Relaxed structures: Fm-3m LaS(100) on P-42m AgIn5Se8(001)

4 cells of LaS(100) on 2 of AgIn5Se8(001), with [001] along [010]; the film is strained by −1.0% and −1.0% in the plane and +0.5% along its normal. The learned potential PET-MAD placed the film on the substrate, for up to three pairs of terminations. DFT then relaxed up to 6 Å on each side of the interface, with the rest of the substrate held and the rest of the film rigid, and the same atoms of each slab alone.

The interface (4 Ag, 20 In, 16 La, 16 S and 32 Se atoms), relaxed in r2SCAN+rVV10:
88
Lattice="0 5.8092 0 -11.6184 0 0 0 0 48" pbc="T T F"
Ag -0.003 0.003 7.434
Se -7.252 1.457 7.572
Se -1.731 1.735 7.631
Se -9.887 4.085 7.63
Se -4.375 4.37 7.566
In -8.605 0.021 9.129
In -5.807 2.91 9.073
In -3.013 5.795 9.126
In -11.617 2.909 9.175
Se -10.284 1.287 10.805
Se -4.516 1.35 10.826
Se -7.105 4.465 10.828
Se -1.339 4.527 10.804
In -8.714 2.905 12.138
In -2.905 2.905 12.138
Se -7.115 1.306 13.445
Se -1.306 1.306 13.445
Se -10.313 4.504 13.445
Se -4.504 4.504 13.445
In -8.714 0 15.126
In -2.905 0 15.126
In -5.809 2.905 15.126
In 0 2.905 15.126
Se -10.017 1.601 16.641
Se -4.208 1.601 16.641
Se -7.41 4.208 16.641
Se -1.601 4.208 16.641
Ag -5.809 0 18.004
Ag 0 0 18.004
Se -7.41 1.601 19.368
Se -1.601 1.601 19.368
Se -10.017 4.208 19.368
Se -4.208 4.208 19.368
In -8.714 0 20.883
In -2.905 0 20.883
In -5.809 2.905 20.883
In 0 2.905 20.883
Se -10.313 1.306 22.564
Se -4.504 1.306 22.564
Se -7.115 4.504 22.564
Se -1.306 4.504 22.564
In -8.714 2.905 23.871
In -2.905 2.905 23.871
Se -7.171 1.283 25.297
Se -1.297 1.348 25.274
Se -10.325 4.458 25.275
Se -4.45 4.524 25.298
In -2.832 0.001 26.94
In -5.81 2.903 26.913
In -8.788 5.803 26.938
In -0.001 2.902 26.965
Se -10.193 1.443 28.526
Se -4.052 1.727 28.541
Se -7.572 4.076 28.541
Se -1.429 4.359 28.527
Ag -5.818 0.003 28.939
La -10.158 1.442 31.566
S -7.261 1.435 31.573
La -4.354 1.462 31.64
S -1.442 1.451 31.624
S -10.177 4.346 31.625
La -7.265 4.336 31.64
S -4.358 4.363 31.575
La -1.461 4.355 31.566
S -10.166 1.441 34.502
S -4.351 1.454 34.54
S -7.268 4.343 34.54
S -1.454 4.356 34.502
La -7.255 1.437 34.573
La -1.453 1.45 34.597
La -10.166 4.346 34.597
La -4.365 4.36 34.574
La -10.166 1.446 37.483
S -7.264 1.446 37.474
La -4.357 1.446 37.483
S -1.455 1.446 37.474
S -10.168 4.351 37.474
La -7.261 4.351 37.483
S -4.359 4.351 37.474
La -1.452 4.351 37.483
La -7.264 1.447 40.29
La -1.455 1.447 40.29
La -10.169 4.352 40.29
La -4.36 4.352 40.29
S -10.169 1.447 40.543
S -4.359 1.447 40.543
S -7.264 4.352 40.543
S -1.455 4.352 40.543

The strained slab of Fm-3m LaS(100) alone (16 La and 16 S atoms), relaxed in r2SCAN+rVV10:
32
Lattice="0 5.8092 0 -11.6184 0 0 0 0 22.4" pbc="T T F"
S -7.259 1.448 6.69
S -1.45 1.448 6.69
S -10.164 4.352 6.69
S -4.355 4.352 6.69
La -10.164 1.447 6.945
La -4.355 1.447 6.945
La -7.26 4.352 6.945
La -1.451 4.352 6.945
La -7.26 1.446 9.73
La -1.45 1.446 9.73
La -10.164 4.351 9.73
La -4.354 4.351 9.729
S -10.164 1.447 9.755
S -4.355 1.447 9.755
S -7.258 4.351 9.755
S -1.449 4.351 9.755
La -10.162 1.445 12.665
S -7.26 1.445 12.657
La -4.353 1.445 12.665
S -1.451 1.445 12.657
S -10.165 4.35 12.657
La -7.258 4.35 12.665
S -4.355 4.35 12.657
La -1.448 4.35 12.665
La -7.261 1.446 15.473
La -1.452 1.446 15.473
La -10.165 4.35 15.473
La -4.356 4.35 15.473
S -10.165 1.446 15.726
S -4.356 1.446 15.726
S -7.26 4.35 15.726
S -1.451 4.35 15.726
